Relaxed point defects in BaSm2PtO5 (P4/mbm)

Each is one defect in a periodic cell, named by the atoms that it adds and removes. Nearby atoms may have rearranged, and its site needn't be the most stable one. Unless it was free, the lattice is the bulk crystal's, which may come from another functional.

Sm in place of one O atom (Ba8O39Pt8Sm17, charge -2, atomic moments summing to 0.5 μB), loosely relaxed in r2SCAN:
72
Lattice="6.6833 6.6833 -5.9154 6.6833 -6.6833 -5.9154 -6.6833 6.6833 -5.9154" pbc="T T T"
Sm 7.83 4.574 -14.863
Sm 4.562 5.613 -14.76
O 3.449 3.246 -14.685
O 4.208 7.555 -13.507
O 7.658 2.407 -13.444
O 5.847 4.259 -13.394
O 1.934 5.273 -12.631
Ba 3.621 3.155 -12.004
Ba 10.059 3.189 -11.908
Pt 6.779 3.315 -11.879
Ba 6.621 6.676 -11.929
Ba 3.333 9.957 -11.932
Pt 3.161 6.501 -11.57
Ba 6.721 0.052 -11.536
O 0.845 2.279 -10.506
O -1.063 4.185 -10.509
O 10.922 0.909 -10.391
Sm 1.402 4.749 -10.392
O 4.31 7.651 -10.386
O 2.341 -0.798 -10.349
O 4.26 0.991 -10.308
O 7.677 2.379 -10.345
O 5.823 4.153 -10.321
O 0.813 9.17 -10.319
O -0.964 11.026 -10.347
O 9.158 -0.878 -9.568
O 2.992 3.571 -9.124
O 0.222 6.341 -9.122
Sm 7.918 4.487 -8.951
Sm 4.701 5.689 -9.029
Sm 2.342 8.039 -9.033
Sm 4.413 -1.108 -8.895
O 0.009 0.048 -8.895
Sm 8.953 1.216 -8.857
Sm 2.122 1.267 -8.937
Sm -1.16 2.182 -8.916
Sm 5.541 2.25 -8.87
O -3.296 3.349 -8.896
Sm -2.075 5.462 -8.938
Sm -1.092 8.881 -8.868
O 6.591 0.105 -8.769
Sm 7.805 -2.222 -8.676
O 2.768 6.113 -8.01
Sm 1.282 4.627 -7.628
O 4.606 7.88 -7.585
O 7.6 -4.409 -7.498
O 5.618 -2.432 -7.499
O 2.39 -0.855 -7.491
O 4.125 1.172 -7.463
O 7.6 2.503 -7.477
O 5.745 4.318 -7.526
O -4.195 5.727 -7.491
O -2.176 7.466 -7.467
O 0.886 2.295 -7.301
O -1.052 4.213 -7.307
Pt 6.523 -3.506 -6.076
Ba 6.498 0.282 -6.091
Pt 3.186 6.561 -6.09
Pt 3.33 0.051 -5.953
Pt 6.656 3.439 -5.963
Pt -3.29 6.668 -5.951
Ba 6.535 6.714 -5.988
Pt -0.081 3.26 -5.783
Ba 3.394 3.388 -5.618
O 2.557 -1.014 -4.442
O 4.331 0.922 -4.396
O 1.069 2.442 -4.356
O -0.892 4.417 -4.36
O 0.154 -0.048 -3.166
Sm -1.07 2.265 -3.152
O -3.378 3.48 -3.147
Sm 2.237 1.069 -2.978

Sm in place of one Ba atom (Ba7O40Pt8Sm17, charge +1), relaxed in r2SCAN:
72
Lattice="6.6833 6.6833 -5.9154 6.6833 -6.6833 -5.9154 -6.6833 6.6833 -5.9154" pbc="T T T"
O 6.682 6.68 -14.83
Sm 7.866 4.469 -14.744
Sm 4.466 5.501 -14.742
O 5.78 4.255 -13.377
O 4.258 7.587 -13.375
O 7.656 2.394 -13.332
O 2.389 5.718 -13.333
Ba 3.334 3.332 -11.824
Pt 6.687 3.331 -11.836
Pt 3.33 6.682 -11.835
Sm 0 0.001 -11.242
O 2.125 -0.824 -10.419
O 11.239 0.827 -10.415
O 0.818 2.125 -10.414
O -0.833 11.238 -10.418
O 9.154 -0.883 -10.291
O 4.212 0.884 -10.291
O 7.605 2.41 -10.304
O -0.88 4.218 -10.291
O 5.71 4.26 -10.341
O 2.405 5.766 -10.305
O 4.263 7.653 -10.339
O 0.887 9.159 -10.29
O 6.682 6.679 -8.972
O 3.344 -3.279 -8.923
Sm 7.851 -2.183 -8.897
Sm 4.535 -1.156 -8.854
O 6.683 0.005 -8.893
Sm 8.834 1.159 -8.854
Sm 5.517 2.184 -8.901
O 3.276 3.34 -8.924
O 10.03 3.283 -8.922
Sm 1.159 4.535 -8.853
Sm 7.815 4.517 -8.871
Sm -2.183 5.517 -8.9
Sm 4.516 5.553 -8.873
O 0.001 6.69 -8.893
Sm 2.184 7.851 -8.898
Sm -1.156 8.834 -8.853
O -3.286 10.026 -8.92
Sm 2.217 1.183 -8.827
Sm -1.184 2.218 -8.825
O 7.622 -4.254 -7.492
O 2.427 -0.901 -7.461
O 0.901 2.423 -7.459
O 5.735 4.245 -7.495
O -4.247 5.741 -7.495
O 4.251 7.628 -7.492
O 5.785 -2.365 -7.408
O 4.293 0.969 -7.418
O 7.591 2.373 -7.406
O -0.962 4.297 -7.419
O 2.371 5.781 -7.407
O -2.367 7.587 -7.407
Pt 6.677 -3.412 -5.94
Ba 3.35 -3.35 -5.909
Ba -0.001 0.002 -5.896
Pt 3.353 0.005 -5.92
Ba 6.685 0.001 -5.92
Ba -3.353 3.353 -5.909
Pt -0.003 3.354 -5.92
Ba 3.353 3.353 -5.908
Pt 6.687 3.412 -5.94
Pt -3.411 6.688 -5.941
Ba 0.001 6.683 -5.919
Pt 3.414 6.678 -5.939
O 2.423 -0.968 -4.424
O 4.278 0.921 -4.389
O 0.964 2.419 -4.422
O -0.916 4.284 -4.391
Sm 2.167 1.132 -2.955
Sm -1.132 2.17 -2.958

Pt in place of one O atom (Ba8O39Pt9Sm16, charge +2), loosely relaxed in r2SCAN:
72
Lattice="6.6833 6.6833 -5.9154 6.6833 -6.6833 -5.9154 -6.6833 6.6833 -5.9154" pbc="T T T"
Pt 6.683 6.68 -15.137
Sm 7.99 4.299 -14.763
Sm 4.3 5.377 -14.767
O 5.774 4.267 -13.367
O 4.265 7.573 -13.37
O 7.643 2.359 -13.34
O 2.358 5.71 -13.339
Pt 3.328 0.007 -11.822
Ba 3.332 3.319 -11.83
Pt 6.7 3.335 -11.846
Pt 3.334 6.654 -11.846
Ba 6.679 6.678 -11.769
Pt 0.01 10.037 -11.817
Ba 3.32 10.027 -11.83
O 9.051 -0.957 -10.322
O 2.427 -0.923 -10.286
O 10.936 0.911 -10.288
O 4.304 0.952 -10.325
O 0.902 2.405 -10.285
O 7.624 2.405 -10.318
O -0.961 4.299 -10.321
O 5.752 4.259 -10.337
O 2.405 5.733 -10.317
O 4.26 7.602 -10.338
O 0.951 9.055 -10.321
O -0.897 10.962 -10.282
Sm 7.769 -2.197 -8.875
Sm 4.515 -1.141 -8.871
O 6.678 -0.006 -8.876
Sm 8.842 1.128 -8.87
Sm 2.379 1.302 -8.851
Sm 5.591 2.186 -8.878
O 3.358 3.371 -8.863
O 9.981 3.36 -8.862
Sm 1.13 4.511 -8.873
Sm 7.859 4.498 -8.907
Sm 4.495 5.497 -8.908
Sm -2.197 5.593 -8.875
O -0.006 6.677 -8.873
O 6.68 6.678 -8.944
Sm 2.185 7.764 -8.874
Sm -1.139 8.848 -8.871
Sm -1.32 2.374 -8.849
O 2.406 -0.903 -7.451
O 0.889 2.402 -7.456
O 7.592 -4.292 -7.439
O 5.743 -2.422 -7.424
O 4.317 0.959 -7.425
O 7.606 2.404 -7.423
O -0.969 4.317 -7.425
O 5.772 4.287 -7.437
O 2.408 5.739 -7.425
O -4.293 5.77 -7.439
O -2.427 7.623 -7.43
O 4.284 7.583 -7.44
Ba 6.678 6.679 -6.234
Ba 3.354 -3.353 -5.911
Pt 6.667 -3.361 -5.904
Pt 3.341 0.017 -5.931
Ba 6.678 -0.004 -5.913
Pt -0.029 3.336 -5.933
Ba 3.343 3.356 -5.917
Ba -0.004 6.679 -5.913
Pt 3.343 6.669 -5.905
O 2.415 -0.929 -4.422
O 4.276 0.938 -4.406
O 0.919 2.411 -4.426
O -0.946 4.27 -4.404
Sm 2.178 1.176 -2.996
Sm -1.184 2.176 -2.993
O -3.308 3.311 -2.95
O 3.319 3.304 -2.966

Pt in place of one O atom (Ba8O39Pt9Sm16, charge +4), relaxed in r2SCAN:
72
Lattice="6.6833 6.6833 -5.9154 6.6833 -6.6833 -5.9154 -6.6833 6.6833 -5.9154" pbc="T T T"
Pt 6.678 6.684 -15.959
Sm 4.336 5.386 -14.651
Sm 7.973 4.337 -14.646
O 5.86 4.289 -13.359
O 4.293 7.494 -13.359
O 7.706 2.356 -13.291
O 2.357 5.653 -13.291
Pt 3.184 0.022 -11.793
Ba 6.68 -0.004 -11.767
Pt 10.17 -0.032 -11.794
Pt -0.032 3.183 -11.793
Ba 3.303 3.276 -11.821
Pt 6.714 3.305 -11.823
Pt 3.308 6.643 -11.822
Ba -0.008 6.676 -11.768
Ba 6.681 6.677 -11.828
Ba 3.278 10.052 -11.821
Pt 0.023 10.169 -11.793
O 5.684 4.185 -10.356
O 4.187 7.671 -10.355
O 7.6 2.353 -10.28
O -0.889 4.191 -10.25
O 2.353 5.759 -10.279
O 9.166 -0.888 -10.248
O 1.985 -0.673 -10.238
O 11.369 0.671 -10.242
O 4.19 0.878 -10.248
O 0.671 1.992 -10.237
O 0.878 9.166 -10.246
O -0.674 11.376 -10.243
O 6.682 6.68 -9.241
Sm 7.869 4.438 -9.014
Sm 4.439 5.487 -9.014
O 3.389 -3.259 -8.894
Sm 7.803 -2.197 -8.861
Sm 5.555 2.187 -8.865
O 9.966 3.251 -8.887
O 3.251 3.392 -8.89
Sm -2.195 5.555 -8.865
Sm 2.19 7.801 -8.861
O -3.259 9.969 -8.892
Sm 4.573 -1.114 -8.772
O 6.679 -0.004 -8.833
Sm 8.785 1.103 -8.775
Sm 1.103 4.57 -8.776
O -0.004 6.679 -8.833
Sm -1.115 8.782 -8.772
Sm 2.34 1.292 -8.729
Sm -1.3 2.34 -8.734
O 7.576 -4.296 -7.52
O 5.787 4.284 -7.521
O -4.297 5.784 -7.52
O 4.284 7.572 -7.521
O 2.385 -0.823 -7.441
O 4.318 1.023 -7.375
O 0.812 2.383 -7.44
O -1.031 4.318 -7.375
O 5.825 -2.38 -7.328
O 7.531 2.362 -7.324
O 2.365 5.824 -7.326
O -2.377 7.529 -7.326
Ba 6.672 6.678 -6.783
Ba 3.398 -3.381 -5.903
Pt 3.368 0.031 -5.906
Pt -0.042 3.367 -5.906
Ba 3.369 3.395 -5.905
O 2.49 -1.001 -4.44
O 4.322 0.915 -4.364
O 0.989 2.49 -4.438
O -0.925 4.322 -4.363
Sm 2.236 1.185 -3.099
Sm -1.195 2.234 -3.098

Pt in place of one O atom (Ba8O39Pt9Sm16, charge -2), loosely relaxed in r2SCAN:
72
Lattice="6.6833 6.6833 -5.9154 6.6833 -6.6833 -5.9154 -6.6833 6.6833 -5.9154" pbc="T T T"
O 3.365 3.344 -14.77
Sm 7.842 4.485 -14.807
Sm 4.54 5.581 -14.786
O 6.72 6.588 -14.834
O 4.407 7.744 -13.572
O 2.558 5.898 -13.491
O 7.641 2.411 -13.371
O 5.787 4.268 -13.375
Ba 3.471 3.19 -11.905
Ba 6.666 6.697 -11.877
Pt 3.505 6.845 -11.879
Ba 3.357 10.005 -11.88
Ba 6.7 0.004 -11.768
Pt 6.712 3.333 -11.846
Pt 0.014 3.354 -11.809
Pt 1.976 5.319 -10.762
O 9.062 -0.963 -10.375
O 10.954 0.929 -10.367
O 0.876 2.206 -10.361
O -1.135 4.217 -10.362
O 2.46 -0.964 -10.3
O 4.317 0.916 -10.342
O 7.596 2.355 -10.339
O 5.771 4.236 -10.301
O 0.896 9.109 -10.303
O -0.984 10.937 -10.339
O 4.303 7.645 -10.2
Sm -1.118 2.222 -9.012
O 3.37 -3.336 -8.861
Sm 4.5 -1.173 -8.875
O 6.687 0.022 -8.856
Sm 2.177 1.141 -8.888
Sm 8.923 1.197 -8.869
Sm 5.518 2.186 -8.863
O 9.931 3.376 -8.92
Sm 7.829 4.499 -8.89
Sm -2.199 5.518 -8.888
Sm 4.491 5.534 -8.918
Sm 2.192 7.831 -8.916
Sm -1.154 8.859 -8.864
Sm 7.89 -2.137 -8.796
O 3.338 3.268 -8.746
O -0.073 6.678 -8.744
Sm 1.091 4.431 -8.592
O 4.244 0.877 -7.477
O 7.61 2.444 -7.46
O 5.754 4.299 -7.456
O 2.455 5.793 -7.497
O -2.466 7.586 -7.479
O 7.688 -4.243 -7.419
O 5.783 -2.34 -7.419
O 2.38 -0.965 -7.417
O 0.846 2.262 -7.396
O -1.079 4.185 -7.396
O -4.307 5.721 -7.416
O 4.274 7.615 -7.448
Ba 6.53 0.128 -5.995
Ba 6.673 -6.652 -5.931
Ba 3.374 -3.352 -5.934
Pt 3.302 0.009 -5.924
Pt -0.033 3.308 -5.892
Ba 3.347 3.356 -5.851
Pt 6.677 3.37 -5.931
Pt -3.332 6.643 -5.925
Pt 3.341 6.682 -5.948
O 2.38 -0.885 -4.385
O 4.259 0.973 -4.426
O 0.977 2.448 -4.39
O -0.895 4.317 -4.391
Sm 2.17 1.156 -2.961
O 0.007 0.027 -2.943
Sm -1.131 2.209 -2.884

Pt in place of one O atom (Ba8O39Pt9Sm16, charge -4), relaxed in r2SCAN:
72
Lattice="6.6833 6.6833 -5.9154 6.6833 -6.6833 -5.9154 -6.6833 6.6833 -5.9154" pbc="T T T"
Pt 6.64 6.659 -15.203
Sm 8.01 4.292 -14.725
Sm 4.3 5.292 -14.698
O 3.289 3.21 -14.491
O 5.838 4.203 -13.401
O 4.161 7.568 -13.422
O 7.601 2.321 -13.329
O 2.297 5.63 -13.206
Pt 6.708 3.321 -11.856
Pt 3.318 6.664 -11.852
Ba 6.654 -0.001 -11.784
Pt 9.699 0.337 -11.81
Pt 0.014 3.324 -11.803
Ba 3.368 3.261 -11.804
Ba 0.047 6.679 -11.769
Ba 3.128 9.974 -11.83
O 5.66 4.327 -10.534
O 4.308 7.751 -10.501
O 10.698 1.323 -10.36
O 2.568 -1.094 -10.295
O 4.283 0.967 -10.298
O 1.138 2.576 -10.325
O -0.946 4.279 -10.292
O 2.398 5.765 -10.299
O -1.276 10.708 -10.328
O 7.522 2.496 -10.2
O 1.289 9.138 -10.066
O 9.153 -1.222 -10.03
Sm 4.535 5.575 -9.111
Sm 8.794 1.054 -8.967
Sm 7.867 4.524 -8.987
Sm -1.05 8.814 -8.963
Sm 4.534 -1.141 -8.861
O 6.682 -0.061 -8.926
Sm 2.332 1.277 -8.867
Sm -1.353 2.334 -8.863
O -0.023 6.655 -8.947
Sm 7.769 -2.258 -8.758
O 3.4 3.406 -8.776
Sm 1.141 4.543 -8.849
Sm -2.198 5.578 -8.831
Sm 5.566 2.298 -8.689
O -3.386 3.45 -8.702
Sm 2.347 7.788 -8.662
O 3.486 -3.37 -8.644
O 5.952 4.556 -7.823
O 4.623 7.382 -7.785
O 4.277 0.876 -7.499
O 7.511 -4.401 -7.418
O 5.722 -2.385 -7.36
O 2.416 -0.896 -7.432
O 7.564 2.26 -7.398
O 0.942 2.44 -7.44
O -0.945 4.314 -7.426
O -4.35 5.82 -7.436
O -2.363 7.567 -7.422
O 2.251 5.768 -7.341
Ba 6.538 6.545 -6.28
Ba 0.015 0.016 -6.011
Ba 3.407 -3.278 -5.927
Pt 3.363 0.026 -5.927
Pt 6.336 3.005 -5.904
Pt -0.015 3.365 -5.929
Ba 3.269 3.552 -5.927
Pt -3.336 6.657 -5.897
O 2.531 -1.009 -4.45
O 1.043 2.537 -4.424
O -0.974 4.301 -4.432
O 4.207 0.904 -4.326
O 0.173 0.073 -3.37
Sm -1.101 2.185 -3.098
Sm 2.214 1.169 -2.992

Pt in place of one O atom (Ba8O39Pt9Sm16, charge +3, atomic moments summing to 1 μB), loosely relaxed in r2SCAN:
72
Lattice="6.6833 6.6833 -5.9154 6.6833 -6.6833 -5.9154 -6.6833 6.6833 -5.9154" pbc="T T T"
Pt 6.679 6.677 -15.792
Sm 7.935 4.317 -14.692
Sm 4.34 5.349 -14.667
O 4.295 7.535 -13.358
O 7.681 2.351 -13.309
O 5.839 4.285 -13.341
O 2.36 5.685 -13.309
Pt 3.194 0.016 -11.782
Ba 6.679 -0.004 -11.799
Pt 10.164 -0.026 -11.782
Pt -0.014 3.306 -11.813
Ba 3.306 3.29 -11.803
Pt 6.715 3.305 -11.824
Pt 3.323 6.649 -11.829
Ba -0.005 6.678 -11.79
Ba 6.679 6.679 -11.818
Ba 3.297 10.021 -11.844
Pt 0.005 10.05 -11.813
O 9.154 -0.92 -10.266
O 4.203 0.913 -10.267
O 0.907 2.421 -10.271
O 7.62 2.35 -10.298
O 5.717 4.198 -10.339
O -0.927 4.278 -10.293
O 2.386 5.744 -10.285
O 4.213 7.652 -10.349
O 0.917 9.078 -10.293
O -0.916 10.937 -10.272
O 2.008 -0.672 -10.195
O 11.352 0.662 -10.197
O 6.679 6.679 -9.155
Sm 7.874 4.441 -8.99
Sm 4.469 5.489 -8.974
O 3.355 -3.281 -8.925
Sm 7.784 -2.189 -8.859
Sm 5.573 2.178 -8.859
O 10.002 3.27 -8.923
Sm -2.199 5.563 -8.868
Sm 2.191 7.793 -8.868
Sm 4.52 -1.117 -8.817
O 6.679 -0.005 -8.841
Sm 8.838 1.107 -8.816
Sm 2.334 1.325 -8.751
Sm -1.262 2.355 -8.778
O 3.322 3.403 -8.822
Sm 1.126 4.554 -8.81
O -0.005 6.679 -8.849
Sm -1.135 8.804 -8.811
O -3.332 9.954 -8.826
O 7.561 -4.276 -7.493
O 5.798 4.267 -7.493
O -4.312 5.761 -7.481
O 4.304 7.596 -7.483
O 5.729 -2.419 -7.396
O 2.378 -0.864 -7.441
O 4.314 0.988 -7.394
O 0.832 2.389 -7.427
O 7.626 2.407 -7.395
O -1.007 4.323 -7.393
O 2.382 5.839 -7.336
O -2.392 7.52 -7.337
Ba 6.678 6.679 -6.644
Ba 3.378 -3.348 -5.927
Pt 3.352 0.024 -5.913
Pt -0.042 3.368 -5.909
Ba 3.368 3.385 -5.887
O 2.462 -0.979 -4.433
O 4.289 0.929 -4.371
O 0.957 2.476 -4.424
O -0.945 4.325 -4.383
Sm 2.205 1.184 -3.06
Sm -1.199 2.233 -3.077

Pt in place of one O atom (Ba8O39Pt9Sm16, charge +1, atomic moments summing to 0.9 μB), loosely relaxed in r2SCAN:
72
Lattice="6.6833 6.6833 -5.9154 6.6833 -6.6833 -5.9154 -6.6833 6.6833 -5.9154" pbc="T T T"
Pt 6.677 6.677 -14.964
Sm 7.982 4.303 -14.786
Sm 4.302 5.376 -14.784
O 5.72 4.214 -13.365
O 4.214 7.631 -13.369
O 7.632 2.352 -13.345
O 2.351 5.723 -13.344
Pt 3.348 -0.002 -11.827
Ba 3.333 3.327 -11.838
Pt 6.688 3.324 -11.848
Ba 10.03 3.333 -11.837
Pt 3.325 6.667 -11.849
Ba 6.679 6.678 -11.753
Pt -0.002 10.009 -11.827
Ba 3.327 10.024 -11.837
O 2.488 -0.985 -10.303
O 9.041 -0.959 -10.33
O 4.316 0.951 -10.331
O 10.87 0.978 -10.305
O 7.636 2.42 -10.319
O 0.977 2.486 -10.304
O -0.96 4.316 -10.33
O 5.764 4.271 -10.339
O 2.421 5.723 -10.318
O 4.272 7.594 -10.341
O 0.952 9.04 -10.331
O -0.981 10.871 -10.301
Sm 7.765 -2.198 -8.877
Sm 4.509 -1.148 -8.877
O 6.679 -0.005 -8.881
Sm 8.848 1.14 -8.877
Sm 2.372 1.298 -8.869
Sm 5.592 2.187 -8.879
Sm -1.308 2.372 -8.871
O 3.397 3.36 -8.87
Sm 1.141 4.509 -8.877
Sm 7.861 4.503 -8.894
Sm 4.503 5.497 -8.896
Sm -2.197 5.593 -8.878
O -0.004 6.678 -8.879
O 6.679 6.679 -8.911
Sm 2.188 7.764 -8.878
Sm -1.148 8.848 -8.877
O 3.36 9.96 -8.87
O 2.458 -0.96 -7.451
O 0.95 2.46 -7.452
O 7.584 -4.294 -7.432
O 5.722 -2.435 -7.439
O 4.323 0.949 -7.429
O 7.632 2.424 -7.439
O -0.96 4.323 -7.429
O 5.773 4.285 -7.431
O 2.426 5.722 -7.438
O -4.294 5.773 -7.432
O -2.437 7.636 -7.439
O 4.285 7.583 -7.433
Ba 6.679 6.679 -6.146
Pt 6.675 -3.337 -5.912
Pt 3.349 0.005 -5.933
Ba 6.679 -0.005 -5.918
Pt -0.016 3.348 -5.934
Ba 3.341 3.347 -5.922
Ba -0.004 6.678 -5.918
Pt 3.327 6.675 -5.912
O 2.403 -0.92 -4.423
O 4.257 0.95 -4.405
O 0.911 2.402 -4.425
O -0.961 4.254 -4.404
O 3.313 -3.286 -2.954
Sm 2.172 1.178 -2.981
Sm -1.187 2.171 -2.982
O 3.278 3.313 -2.958

Pt in place of one O atom (Ba8O39Pt9Sm16, charge -1, atomic moments summing to 0.8 μB), loosely relaxed in r2SCAN:
72
Lattice="6.6833 6.6833 -5.9154 6.6833 -6.6833 -5.9154 -6.6833 6.6833 -5.9154" pbc="T T T"
O 3.365 3.341 -14.779
Sm 7.842 4.493 -14.809
Sm 4.539 5.573 -14.792
O 6.712 6.615 -14.831
O 2.55 5.89 -13.509
O 4.411 7.75 -13.477
O 7.651 2.421 -13.368
O 5.784 4.264 -13.377
Ba 3.5 3.161 -11.944
Ba 6.66 6.691 -11.88
Pt 3.447 6.786 -11.895
Ba 3.351 9.999 -11.88
Ba 6.695 0.019 -11.761
Pt 6.716 3.339 -11.848
Pt 0.01 3.351 -11.808
Pt 1.914 5.255 -10.797
O 9.067 -0.959 -10.374
O 2.448 -0.957 -10.307
O 4.308 0.919 -10.342
O 10.953 0.927 -10.343
O 0.886 2.263 -10.339
O 7.606 2.374 -10.338
O -1.078 4.227 -10.34
O 5.759 4.234 -10.31
O 0.894 9.098 -10.311
O -0.966 10.947 -10.338
O 4.275 7.615 -10.237
Sm -1.131 2.21 -8.986
Sm 4.497 -1.172 -8.877
O 6.684 0.022 -8.864
Sm 2.178 1.152 -8.883
Sm 8.915 1.196 -8.876
Sm 5.514 2.19 -8.869
O 9.958 3.37 -8.915
Sm 7.835 4.499 -8.893
Sm -2.188 5.519 -8.883
Sm 4.499 5.526 -8.91
Sm 2.185 7.838 -8.909
Sm -1.151 8.854 -8.869
Sm 7.878 -2.149 -8.812
O 3.339 3.29 -8.742
O -0.049 6.68 -8.74
Sm 1.094 4.434 -8.552
O 4.241 0.89 -7.474
O 7.606 2.441 -7.462
O 5.763 4.308 -7.453
O 2.464 5.803 -7.489
O -2.453 7.581 -7.475
O 7.665 -4.253 -7.417
O 5.773 -2.36 -7.417
O 2.381 -0.962 -7.421
O 0.86 2.283 -7.385
O -1.058 4.199 -7.385
O -4.303 5.721 -7.42
O 4.294 7.635 -7.43
Ba 6.503 0.157 -6.03
Ba 6.684 -6.654 -5.934
Ba 3.372 -3.342 -5.934
Pt 3.301 0.01 -5.926
Pt -0.025 3.315 -5.882
Pt 6.682 3.373 -5.932
Pt -3.33 6.641 -5.927
Pt 3.351 6.691 -5.94
Ba 3.362 3.352 -5.846
O 2.386 -0.896 -4.392
O 4.262 0.965 -4.426
O 0.971 2.444 -4.384
O -0.897 4.31 -4.384
O 0.001 0.021 -2.966
Sm 2.17 1.154 -2.96
O -3.319 3.342 -2.966
Sm -1.144 2.197 -2.92

Pt in place of one O atom (Ba8O39Pt9Sm16, charge -3, atomic moments summing to 1 μB), relaxed in r2SCAN:
72
Lattice="6.6833 6.6833 -5.9154 6.6833 -6.6833 -5.9154 -6.6833 6.6833 -5.9154" pbc="T T T"
Pt 6.651 6.678 -15.13
Sm 7.963 4.296 -14.806
O 10.089 3.268 -14.681
Sm 4.298 5.321 -14.66
O 3.295 3.208 -14.514
O 7.574 2.372 -13.371
O 4.141 7.591 -13.435
O 5.766 4.219 -13.332
O 2.257 5.651 -13.213
Pt 3.319 6.661 -11.862
Ba 3.232 9.969 -11.852
Pt 9.694 0.336 -11.829
Pt -0.001 3.34 -11.817
Ba 3.338 3.275 -11.795
Pt 6.695 3.313 -11.842
Ba 0.046 6.739 -11.777
O 4.36 7.697 -10.519
O 10.718 1.31 -10.387
O 5.709 4.276 -10.434
O 2.565 -1.105 -10.305
O 4.285 0.956 -10.303
O 1.103 2.575 -10.323
O -0.939 4.316 -10.314
O 2.415 5.771 -10.292
O 7.573 2.488 -10.235
O 1.076 9.025 -10.173
O -1.137 10.766 -10.232
O 9.176 -1.261 -10.052
Sm 4.514 5.538 -9.053
Sm 8.819 1.047 -9.002
Sm 4.517 -1.152 -8.869
O 6.671 -0.045 -8.93
Sm -1.345 2.347 -8.894
Sm 1.138 4.534 -8.851
Sm 7.863 4.5 -8.912
O -0.034 6.653 -8.898
Sm -1.113 8.83 -8.865
Sm 7.765 -2.264 -8.775
Sm 2.338 1.293 -8.849
Sm 5.587 2.236 -8.817
O 3.398 3.384 -8.819
Sm -2.195 5.58 -8.849
O -3.362 3.472 -8.749
Sm 2.295 7.779 -8.686
O 4.575 7.389 -7.789
O 5.82 4.405 -7.646
O 2.456 -0.922 -7.46
O 7.616 2.349 -7.501
O 7.512 -4.388 -7.424
O 5.675 -2.428 -7.388
O 4.33 0.94 -7.444
O 0.995 2.471 -7.424
O -0.954 4.298 -7.423
O -4.344 5.802 -7.417
O 2.286 5.76 -7.37
O -2.394 7.569 -7.416
Ba 6.509 6.621 -6.243
Ba 0.036 -0.004 -5.953
Ba 3.366 -3.274 -5.946
Pt 3.373 0.026 -5.931
Pt 6.604 3.267 -5.908
Pt 0.004 3.36 -5.927
Ba 3.345 3.535 -5.899
Ba -0.022 6.648 -5.887
Pt -3.345 6.652 -5.894
O 2.5 -0.977 -4.434
O 4.248 0.957 -4.378
O 1.029 2.48 -4.431
O -0.974 4.288 -4.431
O 0.147 0.001 -3.246
Sm -1.124 2.171 -3.095
Sm 2.201 1.152 -2.981

Pt in place of one Ba atom (Ba7O40Pt9Sm16, charge +2, atomic moments summing to 1.9 μB), loosely relaxed in r2SCAN:
72
Lattice="6.6833 6.6833 -5.9154 6.6833 -6.6833 -5.9154 -6.6833 6.6833 -5.9154" pbc="T T T"
Sm 7.878 4.457 -14.908
Sm 4.459 5.487 -14.912
O 5.863 4.443 -13.404
O 4.438 7.503 -13.404
O 7.551 2.4 -13.349
O 2.4 5.812 -13.349
Pt 3.247 0.041 -11.834
Pt 0.051 0.055 -11.836
Ba 9.943 3.338 -11.834
Ba 3.341 3.427 -11.836
Pt 6.676 3.419 -11.835
Pt 3.418 6.687 -11.835
Pt 0.034 10.085 -11.835
O 9.139 -0.996 -10.355
O 4.211 1.001 -10.36
O -1.002 4.211 -10.362
O 0.997 9.137 -10.353
O 2.617 -1.034 -10.282
O 10.758 1.015 -10.283
O 7.552 2.4 -10.322
O 1.038 2.625 -10.279
O 5.864 4.443 -10.264
O 2.402 5.81 -10.321
O 4.44 7.504 -10.267
O -1.011 10.764 -10.284
O 0.02 0.029 -9.886
Sm 2.222 1.196 -8.988
Sm -1.197 2.22 -8.993
Sm 7.838 -2.168 -8.906
O 6.675 -0.003 -8.878
Sm 8.852 1.155 -8.857
Sm 5.523 2.173 -8.902
O 3.346 3.346 -8.868
O 10.021 3.336 -8.882
Sm -2.173 5.522 -8.908
O -0.007 6.68 -8.876
Sm 2.169 7.838 -8.899
Sm -1.16 8.857 -8.855
O 3.338 10.02 -8.872
Sm 4.509 -1.161 -8.847
Sm 1.154 4.515 -8.85
Sm 7.88 4.457 -8.762
Sm 4.46 5.488 -8.76
O 7.722 -4.054 -7.474
O 2.244 -0.823 -7.487
O 0.823 2.248 -7.485
O 5.671 4.083 -7.47
O -4.064 5.649 -7.472
O 4.076 7.699 -7.472
O 5.679 -2.473 -7.393
O 4.279 0.876 -7.433
O 7.676 2.452 -7.402
O -0.88 4.28 -7.433
O 2.454 5.69 -7.4
O -2.472 7.685 -7.395
Pt 6.644 -3.435 -5.919
Ba 0 0 -5.918
Pt 3.266 -0.006 -5.919
Ba 6.685 0.002 -5.918
Ba -3.263 3.338 -5.919
Pt 0.002 3.268 -5.919
Ba 3.342 3.264 -5.915
Ba -0.004 6.685 -5.917
Pt 3.4 6.653 -5.92
O 2.246 -0.823 -4.35
O 4.28 0.875 -4.405
O 0.824 2.249 -4.354
O -0.881 4.279 -4.405
O 3.347 3.346 -2.968
Sm 2.222 1.196 -2.849
Sm -1.194 2.219 -2.845
O 0.025 0.029 -1.954
